Relaxed structures from a DFT study of F at the coincidence interface of Mo(110) with N-terminated WC-type TaN(0001)

They can include metastable forms and reference structures, such as a clean host or a free molecule. Learned potentials proposed many of the starting structures, and made any amorphous part.

A periodic cell (FMo89N56Ta42), relaxed in r2SCAN with the first 43 atoms held:
188
Lattice="0 7.7175 0 -13.6428 0 0 0.6107 1.8029 22.695" pbc="T T T"
Ta -2.503 2.002 19.205
Ta -5.38 2.527 19.199
Ta -0.578 4.255 19.222
Ta -3.467 4.739 19.202
Ta -6.343 5.292 19.223
Ta -1.54 6.986 19.209
Ta -4.421 7.488 19.194
Ta -7.311 8.058 19.226
Ta 0.396 9.234 19.241
Ta -8.296 3.112 19.259
Ta -11.268 3.704 19.316
Ta -9.288 5.874 19.284
Ta -12.262 6.477 19.276
Ta -10.272 8.638 19.3
N -6.949 1.996 20.497
N -7.91 4.771 20.52
N -5.987 6.945 20.514
N -8.869 7.511 20.513
N -9.873 2.564 20.58
N -13.005 3.226 20.629
N -2.207 3.646 20.614
N -5.044 4.138 20.58
N -0.305 5.943 20.621
N -3.147 6.373 20.606
N -12.034 8.201 20.637
N -1.248 8.647 20.626
N -4.09 9.1 20.596
N -10.993 5.407 20.696
Mo -2.553 1.939 22.058
Mo -5.4 2.187 22.071
Mo -0.736 4.326 22.074
Mo -3.5 4.634 22.053
Mo -12.505 6.724 22.143
Mo -1.613 6.983 22.061
Mo -4.436 7.294 22.051
Mo 0.211 9.377 22.099
Mo -10.798 1.793 22.237
Mo -8.129 2.03 22.219
Mo -9.119 4.539 22.16
Mo -6.352 4.677 22.176
Mo -9.86 7.12 22.222
Mo -7.203 7.239 22.205
Mo -11.783 4.179 22.285
Mo -2.371 1.407 1.623
Mo -7.855 1.49 1.619
Mo -5.089 1.489 1.603
Mo -3.271 4.012 1.606
Mo -6.008 4.067 1.597
Mo -1.457 6.51 1.637
Mo -6.916 6.64 1.617
Mo -4.184 6.614 1.596
Mo -11.494 3.933 1.742
Mo -0.556 3.914 1.673
Mo -8.78 4.035 1.651
Mo -12.414 6.473 1.726
Mo -9.679 6.585 1.73
Mo -13.32 1.319 1.754
Mo -10.589 1.4 1.754
Mo -4.203 2.77 3.842
Mo -6.019 7.919 3.847
Mo -9.655 2.709 3.921
Mo -1.488 2.739 3.904
Mo -6.927 2.763 3.862
Mo -13.312 5.283 3.935
Mo -10.566 5.274 3.935
Mo -7.835 5.311 3.88
Mo -5.111 5.342 3.853
Mo -2.386 5.318 3.874
Mo -8.739 7.864 3.911
Mo -3.293 7.898 3.862
Mo -0.574 7.866 3.917
Mo -12.403 2.708 3.957
Mo -11.487 7.846 3.958
Mo -10.575 1.428 6.136
Mo -7.848 1.44 6.085
Mo -5.113 1.448 6.059
Mo -2.377 1.484 6.076
Mo -8.745 4.009 6.116
Mo -6.022 4.02 6.062
Mo -3.289 4.048 6.096
Mo -0.571 4.038 6.149
Mo -9.668 6.572 6.131
Mo -6.925 6.586 6.09
Mo -4.189 6.601 6.065
Mo -1.481 6.612 6.128
Mo -13.312 1.455 6.16
Mo -11.491 4.004 6.155
Mo -12.398 6.584 6.154
Mo -6 7.878 8.172
Mo -9.655 2.645 8.335
Mo -6.947 2.74 8.303
Mo -4.172 2.799 8.26
Mo -7.856 5.247 8.332
Mo -5.107 5.331 8.305
Mo -8.792 7.796 8.321
Mo -3.226 7.972 8.286
Mo -12.358 2.703 8.408
Mo -1.47 2.832 8.399
Mo -10.552 5.217 8.37
Mo -13.28 5.319 8.417
Mo -2.369 5.403 8.372
Mo -11.472 7.821 8.384
Mo -0.53 7.93 8.395
F -5.649 8.45 10.223
Mo -4.14 7.016 10.486
Mo -13.181 1.434 10.637
Mo -2.421 1.769 10.591
Mo -5.307 2.772 10.634
Mo -8.351 3.24 10.648
Mo -11.247 3.733 10.643
Mo -0.48 4.088 10.621
Mo -12.185 6.446 10.641
Mo -1.43 6.829 10.621
Mo -7.607 8.048 10.648
Mo -10.309 1.031 10.65
Mo -3.411 4.51 10.671
Mo -6.377 5.294 10.669
Mo -9.325 5.961 10.675
N -4.059 1.479 12.055
N -7.109 2.059 12.058
N -9.973 2.626 12.076
N -12.851 3.104 12.071
N -2.103 3.596 12.064
N -5.09 4.224 12.108
N -8.053 4.819 12.092
N -10.929 5.36 12.082
N -0.166 5.835 12.061
N -3.059 6.325 12.076
N -6.115 6.904 12.097
N -9.042 7.586 12.083
N -11.892 8.099 12.072
N -1.146 8.559 12.053
Ta -2.478 1.971 13.444
Ta -5.416 2.542 13.448
Ta -4.436 7.501 13.399
Ta -13.197 1.451 13.476
Ta -8.349 3.134 13.484
Ta -11.258 3.681 13.492
Ta -0.522 4.192 13.468
Ta -3.441 4.73 13.469
Ta -6.4 5.32 13.485
Ta -9.325 5.893 13.5
Ta -12.224 6.426 13.485
Ta -1.486 6.934 13.46
Ta -7.369 8.085 13.46
Ta -10.298 8.656 13.496
N -4.108 1.437 14.873
N -7.04 2.01 14.909
N -9.965 2.577 14.943
N -12.872 3.113 14.929
N -2.149 3.642 14.899
N -5.082 4.199 14.902
N -8.02 4.776 14.933
N -10.935 5.33 14.946
N -0.199 5.86 14.917
N -3.129 6.403 14.884
N -6.061 6.97 14.895
N -8.99 7.539 14.935
N -11.904 8.081 14.937
N -1.176 8.608 14.904
Ta -2.483 1.996 16.326
Ta -5.408 2.546 16.325
Ta -3.458 4.75 16.328
Ta -6.384 5.308 16.347
Ta -1.509 6.965 16.336
Ta -4.432 7.505 16.31
Ta -7.36 8.07 16.349
Ta 0.439 1.466 16.364
Ta -8.336 3.114 16.372
Ta -11.258 3.676 16.396
Ta -0.534 4.215 16.35
Ta -9.311 5.876 16.387
Ta -12.231 6.431 16.382
Ta -10.285 8.636 16.391
N -4.101 1.435 17.746
N -7.023 2.001 17.768
N -9.961 2.572 17.83
N -12.885 3.142 17.81
N -2.163 3.656 17.764
N -5.073 4.192 17.758
N -8.003 4.765 17.792
N -10.941 5.334 17.842
N -0.218 5.888 17.79
N -3.133 6.404 17.751
N -6.043 6.955 17.756
N -8.983 7.525 17.806
N -11.915 8.1 17.822
N -1.191 8.632 17.774

A periodic cell (FMo89N56Ta42), relaxed in r2SCAN with the first 43 atoms held:
188
Lattice="0 7.7175 0 -13.6428 0 0 0.6107 1.8029 22.695" pbc="T T T"
Ta -2.503 2.002 19.205
Ta -5.38 2.527 19.199
Ta -0.578 4.255 19.222
Ta -3.467 4.739 19.202
Ta -6.343 5.292 19.223
Ta -1.54 6.986 19.209
Ta -4.421 7.488 19.194
Ta -7.311 8.058 19.226
Ta 0.396 9.234 19.241
Ta -8.296 3.112 19.259
Ta -11.268 3.704 19.316
Ta -9.288 5.874 19.284
Ta -12.262 6.477 19.276
Ta -10.272 8.638 19.3
N -6.949 1.996 20.497
N -7.91 4.771 20.52
N -5.987 6.945 20.514
N -8.869 7.511 20.513
N -9.873 2.564 20.58
N -13.005 3.226 20.629
N -2.207 3.646 20.614
N -5.044 4.138 20.58
N -0.305 5.943 20.621
N -3.147 6.373 20.606
N -12.034 8.201 20.637
N -1.248 8.647 20.626
N -4.09 9.1 20.596
N -10.993 5.407 20.696
Mo -2.553 1.939 22.058
Mo -5.4 2.187 22.071
Mo -0.736 4.326 22.074
Mo -3.5 4.634 22.053
Mo -12.505 6.724 22.143
Mo -1.613 6.983 22.061
Mo -4.436 7.294 22.051
Mo 0.211 9.377 22.099
Mo -10.798 1.793 22.237
Mo -8.129 2.03 22.219
Mo -9.119 4.539 22.16
Mo -6.352 4.677 22.176
Mo -9.86 7.12 22.222
Mo -7.203 7.239 22.205
Mo -11.783 4.179 22.285
Mo -2.378 1.418 1.629
Mo -7.856 1.498 1.616
Mo -5.095 1.498 1.604
Mo -8.785 4.041 1.65
Mo -3.275 4.026 1.606
Mo -6.009 4.074 1.597
Mo -1.463 6.528 1.633
Mo -6.92 6.65 1.618
Mo -4.185 6.622 1.599
Mo -11.5 3.944 1.739
Mo -0.56 3.923 1.678
Mo -12.421 6.485 1.733
Mo -9.68 6.595 1.728
Mo -13.323 1.33 1.751
Mo -10.594 1.411 1.755
Mo -4.21 2.788 3.848
Mo -5.116 5.368 3.847
Mo -9.658 2.724 3.918
Mo -6.933 2.784 3.862
Mo -1.492 2.757 3.9
Mo -13.32 5.305 3.933
Mo -10.575 5.294 3.934
Mo -7.837 5.333 3.877
Mo -2.398 5.338 3.886
Mo -8.75 7.888 3.909
Mo -6.028 7.937 3.852
Mo -3.3 7.922 3.867
Mo -0.589 7.886 3.929
Mo -12.416 2.725 3.958
Mo -11.491 7.861 3.953
Mo -10.596 1.452 6.141
Mo -7.847 1.457 6.102
Mo -5.112 1.49 6.065
Mo -2.4 1.507 6.114
Mo -11.497 4.028 6.143
Mo -8.763 4.027 6.1
Mo -6.032 4.043 6.062
Mo -3.291 4.097 6.06
Mo -9.668 6.6 6.122
Mo -6.936 6.614 6.072
Mo -4.208 6.654 6.09
Mo -1.489 6.651 6.137
Mo -13.319 1.477 6.156
Mo -0.589 4.068 6.154
Mo -12.415 6.609 6.16
Mo -6.94 2.712 8.237
Mo -9.701 2.67 8.329
Mo -4.143 2.882 8.255
Mo -7.873 5.31 8.289
Mo -5.097 5.412 8.258
Mo -8.781 7.823 8.326
Mo -6.041 7.909 8.31
Mo -12.388 2.733 8.399
Mo -1.451 2.86 8.385
Mo -10.567 5.246 8.355
Mo -13.284 5.345 8.412
Mo -2.392 5.469 8.383
Mo -11.464 7.831 8.385
Mo -3.295 8.039 8.361
Mo -0.566 7.966 8.418
F -6.569 3.481 10.244
Mo -5.054 2.024 10.433
Mo -13.139 1.428 10.635
Mo -2.389 1.826 10.621
Mo -11.261 3.742 10.649
Mo -0.491 4.128 10.633
Mo -3.372 4.503 10.599
Mo -6.275 5.522 10.633
Mo -9.315 5.992 10.643
Mo -12.204 6.442 10.641
Mo -1.443 6.773 10.613
Mo -10.283 0.983 10.666
Mo -8.543 3.103 10.66
Mo -4.373 7.255 10.677
Mo -7.355 8.085 10.667
N -2.106 3.567 12.05
N -4.027 1.346 12.081
N -7.104 1.954 12.118
N -9.993 2.608 12.081
N -12.85 3.102 12.07
N -5.028 4.246 12.073
N -8.063 4.816 12.067
N -10.927 5.358 12.074
N -0.169 5.823 12.066
N -3.067 6.324 12.057
N -6.069 6.982 12.106
N -9.01 7.568 12.087
N -11.885 8.087 12.078
N -1.129 8.558 12.058
Ta -5.406 2.535 13.394
Ta -3.446 4.712 13.445
Ta -13.187 1.441 13.477
Ta -2.454 1.951 13.456
Ta -8.336 3.119 13.474
Ta -11.26 3.677 13.495
Ta -0.517 4.183 13.47
Ta -6.382 5.296 13.453
Ta -9.312 5.883 13.487
Ta -12.219 6.417 13.486
Ta -1.487 6.924 13.46
Ta -4.411 7.477 13.469
Ta -7.369 8.075 13.489
Ta -10.287 8.637 13.499
N -4.101 1.433 14.881
N -7.032 2.006 14.904
N -9.957 2.57 14.942
N -12.867 3.106 14.93
N -2.144 3.63 14.899
N -5.079 4.186 14.876
N -8.009 4.764 14.922
N -10.929 5.322 14.942
N -0.196 5.852 14.918
N -3.118 6.384 14.894
N -6.053 6.95 14.908
N -8.989 7.527 14.939
N -11.898 8.074 14.939
N -1.167 8.599 14.907
Ta -2.479 1.991 16.329
Ta -5.403 2.539 16.314
Ta -3.454 4.74 16.323
Ta -6.38 5.299 16.337
Ta -1.504 6.957 16.338
Ta -4.428 7.497 16.325
Ta -13.199 1.46 16.365
Ta -8.331 3.108 16.366
Ta -11.253 3.671 16.396
Ta -0.53 4.209 16.351
Ta -9.306 5.868 16.384
Ta -12.226 6.425 16.382
Ta -7.355 8.063 16.355
Ta -10.281 8.63 16.392
N -4.1 1.435 17.748
N -7.019 1.999 17.766
N -9.957 2.569 17.83
N -12.883 3.139 17.81
N -2.162 3.653 17.764
N -5.072 4.188 17.753
N -8 4.761 17.789
N -10.938 5.331 17.841
N -0.215 5.885 17.791
N -3.129 6.397 17.754
N -6.042 6.947 17.758
N -8.981 7.52 17.806
N -11.912 8.097 17.822
N -1.188 8.628 17.775

A periodic cell (FMo89N56Ta42), relaxed in r2SCAN with the first 43 atoms held:
188
Lattice="0 7.7175 0 -13.6428 0 0 0.6107 1.8029 22.695" pbc="T T T"
Ta -2.503 2.002 19.205
Ta -5.38 2.527 19.199
Ta -0.578 4.255 19.222
Ta -3.467 4.739 19.202
Ta -6.343 5.292 19.223
Ta -1.54 6.986 19.209
Ta -4.421 7.488 19.194
Ta -7.311 8.058 19.226
Ta 0.396 9.234 19.241
Ta -8.296 3.112 19.259
Ta -11.268 3.704 19.316
Ta -9.288 5.874 19.284
Ta -12.262 6.477 19.276
Ta -10.272 8.638 19.3
N -6.949 1.996 20.497
N -7.91 4.771 20.52
N -5.987 6.945 20.514
N -8.869 7.511 20.513
N -9.873 2.564 20.58
N -13.005 3.226 20.629
N -2.207 3.646 20.614
N -5.044 4.138 20.58
N -0.305 5.943 20.621
N -3.147 6.373 20.606
N -12.034 8.201 20.637
N -1.248 8.647 20.626
N -4.09 9.1 20.596
N -10.993 5.407 20.696
Mo -2.553 1.939 22.058
Mo -5.4 2.187 22.071
Mo -0.736 4.326 22.074
Mo -3.5 4.634 22.053
Mo -12.505 6.724 22.143
Mo -1.613 6.983 22.061
Mo -4.436 7.294 22.051
Mo 0.211 9.377 22.099
Mo -10.798 1.793 22.237
Mo -8.129 2.03 22.219
Mo -9.119 4.539 22.16
Mo -6.352 4.677 22.176
Mo -9.86 7.12 22.222
Mo -7.203 7.239 22.205
Mo -11.783 4.179 22.285
Mo -2.362 1.383 1.621
Mo -7.847 1.473 1.618
Mo -5.082 1.468 1.601
Mo -8.773 4.014 1.65
Mo -6.002 4.047 1.601
Mo -3.261 3.993 1.599
Mo -1.446 6.485 1.633
Mo -6.908 6.622 1.623
Mo -4.176 6.595 1.59
Mo -13.307 1.294 1.749
Mo -11.482 3.912 1.739
Mo -0.542 3.888 1.669
Mo -12.402 6.45 1.724
Mo -9.668 6.565 1.732
Mo -10.577 1.376 1.752
Mo -4.192 2.72 3.836
Mo -5.093 5.297 3.85
Mo -12.381 2.663 3.949
Mo -9.638 2.669 3.93
Mo -6.915 2.712 3.868
Mo -1.471 2.696 3.89
Mo -13.29 5.24 3.925
Mo -10.545 5.235 3.939
Mo -7.821 5.27 3.884
Mo -2.373 5.277 3.858
Mo -8.726 7.824 3.917
Mo -0.553 7.822 3.906
Mo -6.011 7.87 3.852
Mo -3.283 7.851 3.857
Mo -11.462 7.804 3.959
Mo -13.284 1.386 6.146
Mo -10.549 1.366 6.146
Mo -7.822 1.369 6.114
Mo -5.094 1.39 6.066
Mo -2.347 1.383 6.07
Mo -8.726 3.939 6.125
Mo -6.019 3.965 6.051
Mo -3.276 3.964 6.061
Mo -0.539 3.975 6.108
Mo -9.64 6.507 6.138
Mo -6.903 6.526 6.087
Mo -4.187 6.542 6.066
Mo -1.45 6.543 6.106
Mo -11.468 3.946 6.161
Mo -12.369 6.525 6.154
Mo -4.142 2.697 8.106
Mo -6.935 2.593 8.33
Mo -1.381 2.714 8.326
Mo -7.829 5.152 8.318
Mo -5.085 5.282 8.29
Mo -2.328 5.288 8.29
Mo -8.731 7.707 8.332
Mo -6.003 7.782 8.347
Mo -3.247 7.865 8.306
Mo -12.324 2.639 8.399
Mo -9.639 2.568 8.36
Mo -10.52 5.148 8.386
Mo -13.266 5.267 8.413
Mo -11.43 7.75 8.399
Mo -0.515 7.845 8.385
F -3.816 2.991 10.193
Mo -2.277 1.615 10.55
Mo -10.277 1.026 10.647
Mo -13.161 1.424 10.629
Mo -5.745 2.507 10.639
Mo -11.275 3.75 10.643
Mo -0.511 4.072 10.597
Mo -6.399 5.431 10.637
Mo -9.345 6.012 10.645
Mo -12.212 6.425 10.635
Mo -8.412 3.298 10.657
Mo -3.391 4.996 10.653
Mo -1.49 6.8 10.664
Mo -4.425 7.47 10.668
Mo -7.398 8.172 10.681
N -2.129 3.688 12.04
N -5.19 4.264 12.048
N -4.147 1.393 12.071
N -7.14 2.09 12.088
N -9.984 2.649 12.076
N -12.871 3.116 12.062
N -8.069 4.872 12.074
N -10.94 5.379 12.076
N -0.185 5.86 12.072
N -3.135 6.446 12.105
N -6.13 7.03 12.083
N -9.024 7.611 12.085
N -11.894 8.111 12.069
N -1.136 8.581 12.075
Ta -2.502 2.01 13.416
Ta -5.437 2.583 13.444
Ta -3.485 4.762 13.447
Ta -13.202 1.471 13.474
Ta -8.377 3.173 13.491
Ta -11.276 3.703 13.489
Ta -0.549 4.217 13.456
Ta -6.422 5.353 13.471
Ta -9.338 5.923 13.493
Ta -12.241 6.445 13.483
Ta -1.506 6.968 13.476
Ta -4.464 7.537 13.474
Ta -7.401 8.117 13.491
Ta -10.303 8.675 13.493
N -4.122 1.472 14.884
N -7.056 2.041 14.918
N -9.98 2.596 14.944
N -12.887 3.131 14.924
N -2.173 3.667 14.881
N -5.102 4.226 14.892
N -8.034 4.801 14.931
N -10.948 5.347 14.943
N -0.214 5.879 14.915
N -3.143 6.422 14.899
N -6.083 6.992 14.914
N -9.008 7.558 14.941
N -11.914 8.098 14.935
N -1.193 8.637 14.898
Ta -2.493 2.014 16.319
Ta -5.42 2.565 16.327
Ta -0.545 4.229 16.345
Ta -3.468 4.766 16.322
Ta -6.396 5.324 16.346
Ta -1.519 6.98 16.339
Ta -4.443 7.523 16.329
Ta 0.428 1.48 16.361
Ta -8.348 3.131 16.374
Ta -11.269 3.689 16.395
Ta -9.323 5.89 16.387
Ta -12.241 6.444 16.38
Ta -7.372 8.087 16.359
Ta -10.297 8.65 16.392
N -4.104 1.448 17.748
N -7.029 2.012 17.771
N -9.968 2.58 17.831
N -12.892 3.149 17.808
N -2.169 3.664 17.76
N -5.078 4.202 17.757
N -8.009 4.774 17.793
N -10.948 5.341 17.841
N -0.223 5.895 17.789
N -3.136 6.409 17.754
N -6.05 6.961 17.761
N -8.991 7.533 17.807
N -11.921 8.107 17.821
N -1.197 8.641 17.772

A periodic cell (FMo89N56Ta42), relaxed in r2SCAN with the first 43 atoms held:
188
Lattice="0 7.7175 0 -13.6428 0 0 0.6107 1.8029 22.695" pbc="T T T"
Ta -2.503 2.002 19.205
Ta -5.38 2.527 19.199
Ta -0.578 4.255 19.222
Ta -3.467 4.739 19.202
Ta -6.343 5.292 19.223
Ta -1.54 6.986 19.209
Ta -4.421 7.488 19.194
Ta -7.311 8.058 19.226
Ta 0.396 9.234 19.241
Ta -8.296 3.112 19.259
Ta -11.268 3.704 19.316
Ta -9.288 5.874 19.284
Ta -12.262 6.477 19.276
Ta -10.272 8.638 19.3
N -6.949 1.996 20.497
N -7.91 4.771 20.52
N -5.987 6.945 20.514
N -8.869 7.511 20.513
N -9.873 2.564 20.58
N -13.005 3.226 20.629
N -2.207 3.646 20.614
N -5.044 4.138 20.58
N -0.305 5.943 20.621
N -3.147 6.373 20.606
N -12.034 8.201 20.637
N -1.248 8.647 20.626
N -4.09 9.1 20.596
N -10.993 5.407 20.696
Mo -2.553 1.939 22.058
Mo -5.4 2.187 22.071
Mo -0.736 4.326 22.074
Mo -3.5 4.634 22.053
Mo -12.505 6.724 22.143
Mo -1.613 6.983 22.061
Mo -4.436 7.294 22.051
Mo 0.211 9.377 22.099
Mo -10.798 1.793 22.237
Mo -8.129 2.03 22.219
Mo -9.119 4.539 22.16
Mo -6.352 4.677 22.176
Mo -9.86 7.12 22.222
Mo -7.203 7.239 22.205
Mo -11.783 4.179 22.285
Mo -2.382 1.429 1.625
Mo -7.858 1.503 1.618
Mo -5.095 1.504 1.605
Mo -8.785 4.046 1.649
Mo -3.277 4.033 1.61
Mo -6.011 4.079 1.598
Mo -1.467 6.532 1.637
Mo -4.189 6.633 1.6
Mo -6.921 6.652 1.617
Mo -11.504 3.949 1.74
Mo -0.564 3.931 1.675
Mo -12.424 6.49 1.73
Mo -9.684 6.598 1.729
Mo -13.329 1.337 1.755
Mo -10.595 1.417 1.756
Mo -9.665 2.738 3.915
Mo -6.938 2.796 3.867
Mo -4.214 2.804 3.853
Mo -1.502 2.772 3.912
Mo -13.329 5.316 3.934
Mo -10.576 5.304 3.934
Mo -7.836 5.345 3.878
Mo -2.4 5.35 3.884
Mo -5.117 5.381 3.852
Mo -8.75 7.899 3.906
Mo -3.308 7.935 3.873
Mo -0.593 7.902 3.929
Mo -6.03 7.956 3.855
Mo -12.42 2.737 3.954
Mo -11.495 7.873 3.955
Mo -10.596 1.472 6.128
Mo -7.849 1.481 6.087
Mo -5.123 1.522 6.082
Mo -2.406 1.539 6.123
Mo -11.514 4.041 6.147
Mo -8.76 4.043 6.121
Mo -6.025 4.08 6.069
Mo -3.308 4.107 6.098
Mo -9.673 6.605 6.113
Mo -6.939 6.627 6.081
Mo -4.203 6.676 6.058
Mo -1.5 6.67 6.134
Mo -13.33 1.494 6.16
Mo -0.594 4.082 6.15
Mo -12.418 6.627 6.153
Mo -9.693 2.678 8.342
Mo -6.951 2.759 8.329
Mo -4.213 2.946 8.339
Mo -7.858 5.203 8.289
Mo -10.6 5.265 8.342
Mo -5.078 5.486 8.276
Mo -8.787 7.908 8.265
Mo -6.004 8.003 8.254
Mo -3.3 8.09 8.347
Mo -12.383 2.739 8.402
Mo -1.481 2.889 8.403
Mo -13.306 5.368 8.406
Mo -2.384 5.495 8.368
Mo -11.472 7.852 8.373
Mo -0.57 7.986 8.414
F -7.618 6.366 10.164
Mo -10.275 1.027 10.632
Mo -13.165 1.426 10.634
Mo -2.415 1.784 10.614
Mo -0.467 4.13 10.632
Mo -3.336 4.52 10.608
Mo -6.092 5.026 10.598
Mo -12.226 6.455 10.649
Mo -1.461 6.812 10.62
Mo -4.328 7.302 10.616
Mo -7.265 8.364 10.606
Mo -5.309 2.365 10.663
Mo -8.322 3.191 10.669
Mo -11.242 3.707 10.659
Mo -9.55 5.883 10.656
N -4.051 1.337 12.036
N -3.079 6.299 12.034
N -6 6.929 12.034
N -7.043 2.05 12.11
N -9.96 2.605 12.077
N -12.849 3.096 12.075
N -2.096 3.564 12.054
N -5.001 4.091 12.053
N -8.056 4.741 12.12
N -10.958 5.344 12.086
N -0.175 5.824 12.065
N -9.02 7.585 12.069
N -11.889 8.094 12.074
N -1.138 8.548 12.058
Ta -6.376 5.283 13.437
Ta -4.418 7.448 13.444
Ta -7.351 8.054 13.446
Ta -13.189 1.437 13.478
Ta -2.46 1.941 13.454
Ta -5.387 2.505 13.468
Ta -8.336 3.118 13.495
Ta -11.253 3.665 13.496
Ta -0.512 4.177 13.471
Ta -3.426 4.69 13.451
Ta -9.304 5.88 13.478
Ta -12.227 6.419 13.491
Ta -1.489 6.918 13.459
Ta -10.277 8.634 13.484
N -4.092 1.411 14.889
N -7.026 1.987 14.909
N -9.956 2.563 14.942
N -12.865 3.102 14.931
N -2.139 3.622 14.898
N -5.072 4.179 14.888
N -8.004 4.764 14.919
N -10.924 5.319 14.941
N -0.196 5.848 14.918
N -3.117 6.372 14.889
N -6.052 6.937 14.882
N -8.978 7.52 14.924
N -11.894 8.071 14.934
N -1.168 8.593 14.905
Ta -2.476 1.983 16.33
Ta -5.401 2.53 16.33
Ta -3.451 4.735 16.326
Ta -6.377 5.292 16.334
Ta -1.503 6.952 16.338
Ta -4.426 7.488 16.32
Ta -7.352 8.055 16.343
Ta -13.197 1.457 16.365
Ta -8.328 3.102 16.371
Ta -11.25 3.668 16.396
Ta -0.528 4.205 16.352
Ta -9.304 5.865 16.379
Ta -12.223 6.422 16.381
Ta -10.277 8.626 16.387
N -4.097 1.428 17.749
N -7.02 1.992 17.766
N -9.956 2.565 17.828
N -12.881 3.137 17.809
N -2.16 3.65 17.764
N -5.071 4.187 17.755
N -7.998 4.76 17.787
N -10.936 5.329 17.839
N -0.213 5.883 17.79
N -3.129 6.395 17.752
N -6.042 6.944 17.753
N -8.978 7.517 17.801
N -11.91 8.095 17.82
N -1.187 8.625 17.774
